Relaxed surfaces of YRuO3 (Pnma)

Miller indices refer to the conventional cell with roughly a = 5.8 Å, b = 7.5 Å, c = 5.1 Å. A slab's termination, or an adsorbate's site, needn't be the most stable one. Unless it was free, the lattice is the bulk crystal's, which may come from another functional.

A (121) slab with O2H added as an adsorbate (HO38Ru12Y12, net moment 3 μB), relaxed in r2SCAN with the first 19 atoms held:
63
Lattice="7.8407 0 0 -1.0295 10.804 0 0 0 23.0164" pbc="T T F"
O 3.988 1.636 6.545
O 6.882 9.1 6.47
O 0.011 3.307 6.669
O 4.162 6.908 6.746
O 2.1 5.058 6.972
Y 2.147 2.735 7.231
Y 5.89 2.705 7.422
Ru -0.471 10.579 7.406
Ru 4.447 0.003 7.534
O 6.456 0.57 7.556
Ru 0.224 5.071 7.572
Ru 4.011 5.21 7.593
O 1.548 9.988 7.709
Y 2.306 7.844 7.814
Y 5.943 7.71 7.885
O 6.032 5.113 8.087
O 0.283 6.998 8.357
O 4.201 9.045 8.526
O 3.763 3.487 8.608
O 1.196 1.319 8.646
O 3.135 6.326 9.217
O 0.795 4.167 9.27
O -0.746 9.431 9.316
O 4.247 0.6 9.431
O 6.36 2.535 9.59
Y 6.427 0.021 9.852
Y 1.191 10.643 10.114
Ru 0.501 2.426 10.231
O 5.853 7.09 10.239
Ru 0 7.821 10.249
Ru 4.419 2.417 10.251
Ru 3.911 7.824 10.269
O 1.977 8.551 10.303
Y 6.623 4.996 10.411
Y 2.445 4.839 10.679
O 2.488 2.308 10.905
O 4.607 4.234 11.081
O 0.274 0.672 11.239
O 0.719 6.205 11.208
O 4.706 9.319 11.3
O -0.192 3.49 11.842
O 5.056 1.349 11.907
O 3.614 6.594 12.001
O -0.302 8.65 12.132
O 1.787 10.521 12.458
Y 5.543 7.778 12.711
Y 1.856 7.932 12.716
O 6.27 5.622 12.811
Ru 3.8 10.408 12.914
O 2.385 4.243 12.953
Ru 4.392 4.83 12.979
Ru -0.252 10.527 13.04
Y 2.972 2.116 13.075
Ru 0.449 5.005 13.105
Y 6.675 2.11 13.276
O 5.658 10.655 13.509
O 0.988 1.501 13.804
O 3.73 8.71 13.75
O 4.84 3.193 13.969
O 0.947 6.436 14.103
O -0.153 9.544 14.67
O 1.171 8.934 14.881
H 0.907 8.066 15.241
